Relaxed structures: Pnma NiGe(001) on P63/mmc Tc(10-11)

3 cells of NiGe(001) on 4 of Tc(10-11), with [110] along [01-1-1]; the film is strained by +2.5% and −2.8% in the plane and +0.5% along its normal. The learned potential PET-MAD placed the film on the substrate, for up to three pairs of terminations. DFT then relaxed up to 6 Å on each side of the interface, with the rest of the substrate held and the rest of the film rigid, and the same atoms of each slab alone.

The interface (24 Ge, 24 Ni and 48 Tc atoms), relaxed in r2SCAN+rVV10:
96
Lattice="-4.1 4.9756 0 -6.8333 -4.9756 0 0 0 35.84" pbc="T T F"
Tc -9.571 -0.155 6.622
Tc -6.838 -0.155 6.622
Tc -4.104 -0.155 6.622
Tc -1.371 -0.155 6.622
Tc -8.192 -2.411 6.888
Tc -5.459 -2.411 6.888
Tc -6.826 2.564 6.888
Tc -4.092 2.564 6.888
Tc -6.832 -3.926 8.636
Tc -8.199 1.049 8.636
Tc -5.466 1.049 8.636
Tc -2.732 1.049 8.636
Tc -9.565 -1.252 8.904
Tc -6.832 -1.252 8.904
Tc -4.099 -1.252 8.904
Tc -5.465 3.724 8.904
Tc -8.198 -2.788 10.705
Tc -5.465 -2.788 10.705
Tc -6.832 2.187 10.705
Tc -4.098 2.187 10.705
Tc -8.199 -0.125 11.064
Tc -5.466 -0.125 11.064
Tc -2.733 -0.125 11.064
Tc -4.099 4.85 11.064
Tc -6.842 -1.653 12.781
Tc -4.114 -1.696 12.811
Tc -5.469 3.311 12.788
Tc -2.733 3.29 12.803
Tc -5.481 -3.944 13.096
Tc -6.823 1.027 13.111
Tc -1.351 1.018 13.123
Tc -4.104 1.051 13.095
Tc -2.761 -0.539 14.833
Tc -5.474 -0.553 14.936
Tc -8.224 -0.502 14.883
Tc -4.091 4.384 14.989
Tc -4.132 -2.872 15.241
Tc -6.776 -2.806 15.152
Tc -2.773 2.12 15.219
Tc -5.495 2.182 15.171
Tc -1.303 0.666 16.737
Tc -6.833 0.625 16.852
Tc -4.138 0.688 16.901
Tc -8.035 -1.657 17.089
Tc -2.807 -1.603 17.143
Tc -9.658 0.599 17.16
Tc -5.56 -1.643 17.384
Tc -4.391 3.141 17.447
Ge -7.97 1.835 18.81
Ge -2.537 0.361 18.875
Ge -9.319 -1.265 19.091
Ni -7.562 -3.22 19.191
Ni -7.062 -0.432 19.329
Ni -6.024 3.073 19.528
Ni -4.373 -0.819 19.698
Ni -3.694 2.055 20.054
Ni -9.454 0.72 20.199
Ge -5.655 1.011 20.616
Ge -4.618 4.547 20.628
Ge -6.227 -2.109 20.693
Ge -2.994 -1.545 21.616
Ge -1.978 1.752 21.614
Ge -7.88 0.029 21.708
Ni -9.901 -1.08 22.3
Ni -3.975 0.598 22.273
Ni -4.851 -2.79 22.395
Ni -1.479 -0.255 22.919
Ni -6.466 1.421 22.938
Ni -7.363 -1.944 22.955
Ge -6.329 -4.116 23.615
Ge -5.393 -0.752 23.589
Ge -4.496 2.563 23.577
Ge -8.941 -1.396 24.585
Ge -3.019 0.262 24.585
Ge -8.03 1.921 24.585
Ni -7.885 -3.563 25.225
Ni -6.974 -0.246 25.225
Ni -6.063 3.071 25.225
Ni -4.447 -1.076 25.871
Ni -9.458 0.582 25.871
Ni -3.536 2.241 25.871
Ge -6.41 -2.241 26.453
Ge -5.499 1.076 26.453
Ge -4.588 4.393 26.453
Ge -2.894 -1.577 27.552
Ge -7.905 0.082 27.552
Ge -1.983 1.74 27.552
Ni -4.842 -2.747 28.085
Ni -9.853 -1.089 28.085
Ni -3.931 0.57 28.085
Ni -7.283 -1.929 28.662
Ni -1.361 -0.27 28.662
Ni -6.372 1.388 28.662
Ge -6.325 -4.049 29.224
Ge -5.414 -0.732 29.224
Ge -4.503 2.585 29.224

The strained slab of Pnma NiGe(001) alone (24 Ge and 24 Ni atoms), relaxed in r2SCAN+rVV10:
48
Lattice="-4.1 4.9756 0 -6.8333 -4.9756 0 0 0 24" pbc="T T F"
Ge -2.669 -0.021 6.691
Ge -8.262 1.933 6.856
Ge -8.988 -1.516 7.016
Ni -7.854 -3.606 7.543
Ni -7.126 -0.164 7.521
Ni -6.183 2.781 7.475
Ni -4.336 -0.941 8.035
Ni -3.522 1.843 7.968
Ni -9.538 0.519 8.144
Ge -4.58 4.151 8.45
Ge -6.316 -2.189 8.514
Ge -5.538 0.955 8.716
Ge -2.881 -1.687 9.67
Ge -7.954 -0.016 9.73
Ge -1.961 1.606 9.669
Ni -4.877 -2.814 10.289
Ni -9.901 -1.231 10.257
Ni -3.922 0.465 10.335
Ni -7.368 -2.025 10.933
Ni -1.425 -0.371 10.932
Ni -6.451 1.288 10.964
Ge -6.296 -4.195 11.551
Ge -5.386 -0.877 11.585
Ge -4.473 2.445 11.583
Ge -8.927 -1.506 12.57
Ge -3.005 0.153 12.57
Ge -8.016 1.812 12.57
Ni -7.871 -3.672 13.21
Ni -6.96 -0.355 13.21
Ni -6.049 2.962 13.21
Ni -4.433 -1.186 13.856
Ni -9.444 0.473 13.856
Ni -3.522 2.132 13.856
Ge -6.396 -2.351 14.438
Ge -5.485 0.967 14.438
Ge -4.574 4.284 14.438
Ge -2.88 -1.686 15.537
Ge -7.891 -0.027 15.537
Ge -1.969 1.631 15.537
Ni -4.828 -2.857 16.07
Ni -9.839 -1.198 16.07
Ni -3.917 0.461 16.07
Ni -7.269 -2.038 16.647
Ni -1.347 -0.379 16.647
Ni -6.358 1.279 16.647
Ge -6.311 -4.158 17.209
Ge -5.4 -0.841 17.209
Ge -4.489 2.476 17.209
